Relaxed structures: Ni(111) on ZnTiO3(0001) (ilmenite structure)

The metal film is strained to fit the substrate, and the learned potential PET-MAD placed it. DFT then relaxed the substrate's upper half and the film's two nearest planes, with the rest of the film rigid.

The substrate's slab alone (36 O, 12 Ti and 12 Zn atoms), relaxed in r2SCAN+rVV10:
60
Lattice="-7.5894 -4.3818 0 0 -8.7635 0 0 0 26.6418" pbc="T T F"
Zn -5.059 -8.76 5.5
Zn 0.001 -8.76 5.5
Zn -2.529 -4.378 5.5
O -6.703 -11.516 5.747
O -4.091 -10.338 5.749
O -6.908 -8.808 5.747
O -1.849 -8.808 5.747
O -4.173 -7.134 5.747
O -6.621 -5.956 5.749
O -1.561 -5.956 5.749
O -4.379 -4.427 5.747
O -1.644 -2.752 5.747
Ti -5.059 -11.681 6.578
Ti -7.589 -7.299 6.578
Ti -2.529 -7.299 6.578
Ti -2.53 -10.222 7.065
Ti -5.06 -5.84 7.065
Ti 0 -5.84 7.065
O -5.917 -10.361 7.934
O -3.243 -8.705 7.935
O -6.011 -7.219 7.933
O -0.952 -7.219 7.933
O -3.387 -5.98 7.934
O -5.773 -4.323 7.935
O -0.713 -4.323 7.935
O -3.481 -2.837 7.933
O -0.857 -1.598 7.934
Zn -5.06 -8.764 8.788
Zn -2.53 -4.382 8.788
Zn 0 0 8.788
Zn -2.531 -7.303 9.489
Zn -5.061 -2.921 9.489
Zn -0.001 -2.921 9.489
O -6.874 -11.743 10.367
O -4.205 -10.086 10.366
O -6.634 -8.844 10.366
O -1.574 -8.844 10.366
O -4.344 -7.361 10.367
O -6.734 -5.704 10.366
O -1.675 -5.704 10.366
O -4.104 -4.462 10.366
O -1.814 -2.98 10.367
Ti -5.061 -5.843 11.237
Ti -0.001 -5.843 11.237
Ti -2.531 -1.461 11.237
Ti -5.061 -8.764 11.718
Ti -2.531 -4.382 11.718
Ti -0.002 -0.001 11.718
O -6.028 -10.108 12.544
O -3.414 -8.93 12.544
O -5.742 -7.255 12.544
O -0.683 -7.255 12.544
O -3.498 -5.726 12.544
O -5.944 -4.548 12.544
O -0.884 -4.548 12.544
O -3.212 -2.874 12.544
O -0.968 -1.345 12.544
Zn -2.532 -7.304 12.782
Zn -5.061 -2.922 12.782
Zn -0.002 -2.922 12.782

The strained film alone (52 Ni atoms), relaxed in r2SCAN+rVV10:
52
Lattice="-7.5894 -4.3818 0 0 -8.7635 0 0 0 26.6418" pbc="T T F"
Ni -7.026 -11.662 15.049
Ni -5.274 -9.977 15.049
Ni -1.188 -8.966 15.049
Ni -3.523 -8.292 15.049
Ni -5.858 -7.618 15.049
Ni -1.771 -6.606 15.049
Ni -4.107 -5.932 15.049
Ni -6.442 -5.258 15.049
Ni -0.02 -4.921 15.049
Ni -2.355 -4.247 15.049
Ni -4.69 -3.573 15.049
Ni -0.604 -2.562 15.049
Ni -2.939 -1.888 15.049
Ni -7.415 -13.011 17.037
Ni -5.664 -11.325 17.037
Ni -3.913 -9.64 17.037
Ni -6.248 -8.966 17.037
Ni -2.161 -7.955 17.037
Ni -4.496 -7.281 17.037
Ni -6.832 -6.607 17.037
Ni -0.41 -6.269 17.037
Ni -2.745 -5.595 17.037
Ni -5.08 -4.921 17.037
Ni -0.994 -3.91 17.037
Ni -3.329 -3.236 17.037
Ni -1.577 -1.551 17.037
Ni -4.301 -10.988 19.026
Ni -6.637 -10.314 19.026
Ni -2.55 -9.303 19.026
Ni -4.885 -8.629 19.026
Ni -7.221 -7.954 19.026
Ni -0.799 -7.617 19.026
Ni -3.134 -6.943 19.026
Ni -5.469 -6.269 19.026
Ni -1.383 -5.258 19.026
Ni -3.718 -4.584 19.026
Ni -6.053 -3.91 19.026
Ni -1.966 -2.898 19.026
Ni -0.215 -1.213 19.026
Ni -7.026 -11.662 21.027
Ni -5.275 -9.977 21.027
Ni -1.188 -8.966 21.027
Ni -3.523 -8.291 21.027
Ni -5.858 -7.617 21.027
Ni -1.772 -6.606 21.027
Ni -4.107 -5.932 21.027
Ni -6.442 -5.258 21.027
Ni -0.02 -4.921 21.027
Ni -2.356 -4.247 21.027
Ni -4.691 -3.573 21.027
Ni -0.604 -2.562 21.027
Ni -2.939 -1.887 21.027
